Relaxed structures from a DFT study of the gas-phase oxidative addition Ru(CH2CHCHCH2)(CO)2 + NH3 → RuH(CH2CHCHCH2)(NH2)(CO)2

They can include metastable forms and fragments. Learned potentials proposed many of the starting structures.

A free molecule (6 C, 9 H, 1 N, 2 O and 1 Ru atoms, singlet), relaxed in ωB97X-D3(BJ):
19
pbc="F F F"
Ru -0.152 -0.053 -0.648
C 1.518 1.12 0.515
H 2.301 1.67 -0.013
H 0.739 1.701 1.017
C 1.682 -0.234 0.704
H 2.581 -0.72 0.309
C 0.639 -1.131 1.198
H 0.846 -2.202 1.119
C -0.613 -0.702 1.582
H -0.802 0.328 1.893
H -1.379 -1.448 1.807
C -1.816 -0.481 -1.393
O -2.845 -0.714 -1.83
C 0.735 -1.332 -1.738
O 1.221 -2.059 -2.475
H 0.073 0.907 -1.887
N -1.237 1.622 0.126
H -1.283 2.339 -0.592
H -2.211 1.39 0.304

The reactants' complex (6 C, 9 H, 1 N, 2 O and 1 Ru atoms, singlet), relaxed in ωB97X-D3(BJ):
19
pbc="F F F"
Ru -0.028 0.418 -0.265
C 0.539 -1.167 -1.56
H -0.301 -1.834 -1.786
H 1.165 -0.967 -2.436
C 1.236 -1.345 -0.299
H 2.326 -1.309 -0.209
C 0.43 -1.395 0.858
H 0.905 -1.364 1.845
C -0.999 -1.28 0.695
H -1.585 -1.168 1.616
H -1.499 -1.9 -0.056
C -1.535 1.004 -1.237
O -2.441 1.237 -1.904
C 1.224 1.623 -1.02
O 1.992 2.331 -1.501
N -0.31 1.634 1.586
H 0.531 1.712 2.147
H -1.027 1.197 2.156
H -0.623 2.574 1.37
